Relaxed point defects in AgAsSr2I2 (P63/mmc)

Each is one defect in a periodic cell, named by the atoms that it adds and removes. Nearby atoms may have rearranged, and its site needn't be the most stable one. Unless it was free, the lattice is the bulk crystal's, which may come from another functional.

One I vacancy (Ag14As14I27Sr28, net moment 1 μB), relaxed in r2SCAN+rVV10:
83
Lattice="9.1305 7.9072 0 -11.4131 3.9536 0 -4.5653 0 22.6362" pbc="T T T"
I -4.541 2.62 1.683
I -6.873 6.58 1.679
I -2.262 6.573 1.678
I 2.257 6.576 1.683
I 6.852 6.616 1.678
I 0.001 10.572 1.683
Sr -6.834 3.949 3.611
Sr -11.413 3.955 3.594
Sr -2.281 3.952 3.594
Sr 2.281 3.953 3.594
Sr -4.565 7.907 3.584
Sr -0.002 7.922 3.611
Sr 4.554 7.898 3.611
Ag 0 2.636 5.386
As -4.553 5.27 5.641
As 4.558 5.262 5.641
As -2.287 9.237 5.641
As -2.296 1.308 5.677
Ag -4.566 2.633 5.677
As -9.115 5.264 5.677
As -0.002 5.288 5.677
Ag -6.839 6.583 5.665
Ag -2.281 6.601 5.665
Ag 2.281 6.591 5.676
As 2.283 9.225 5.668
Ag -4.576 10.538 5.665
Ag 0.003 10.543 5.677
Sr -2.234 3.929 7.704
Sr 2.238 3.924 7.704
Sr -11.416 4.007 7.704
Sr -4.565 7.907 7.735
Sr -6.841 3.956 7.756
Sr -0.005 7.912 7.756
Sr 4.564 7.901 7.756
I -4.54 2.646 9.634
I -9.151 2.652 9.633
I -6.861 6.61 9.629
I -2.293 6.567 9.629
I 2.279 6.563 9.633
I -4.541 10.545 9.629
I 0 2.636 9.668
I -2.282 1.316 13.01
I -9.131 5.272 13.01
I -4.566 5.274 13.008
I 0.001 5.274 13.01
I -6.847 9.224 13.008
I -2.282 9.224 13.008
I 2.281 9.225 13.005
Sr -11.413 3.951 14.906
Sr -6.848 3.953 14.903
Sr -2.283 3.954 14.902
Sr -9.13 7.908 14.906
Sr -4.564 7.909 14.906
Sr -0.001 7.909 14.906
Sr 4.563 7.906 14.903
Ag -6.848 1.319 16.977
Ag -2.283 1.318 16.975
As -9.131 2.636 16.988
As -4.565 2.636 16.981
Ag -9.132 5.272 16.98
Ag -4.565 5.271 16.975
Ag 0 5.273 16.98
As -11.414 6.59 16.986
As -6.848 6.589 16.986
As -2.283 6.59 16.988
As 2.283 6.59 16.986
Ag -6.847 9.224 16.98
Ag -2.283 9.225 16.985
As -4.565 10.543 16.988
Sr -6.85 3.955 19.049
Sr -2.281 3.955 19.048
Sr 4.566 7.906 19.049
Sr -11.42 3.957 19.059
Sr -9.131 7.907 19.053
Sr -4.565 7.9 19.058
Sr 0.006 7.911 19.059
I -6.833 1.326 20.968
I -13.711 5.281 20.968
I -9.132 5.271 20.955
I -4.565 5.255 20.968
I 0 5.273 20.955
I -6.847 9.225 20.955
I -2.283 9.225 20.957
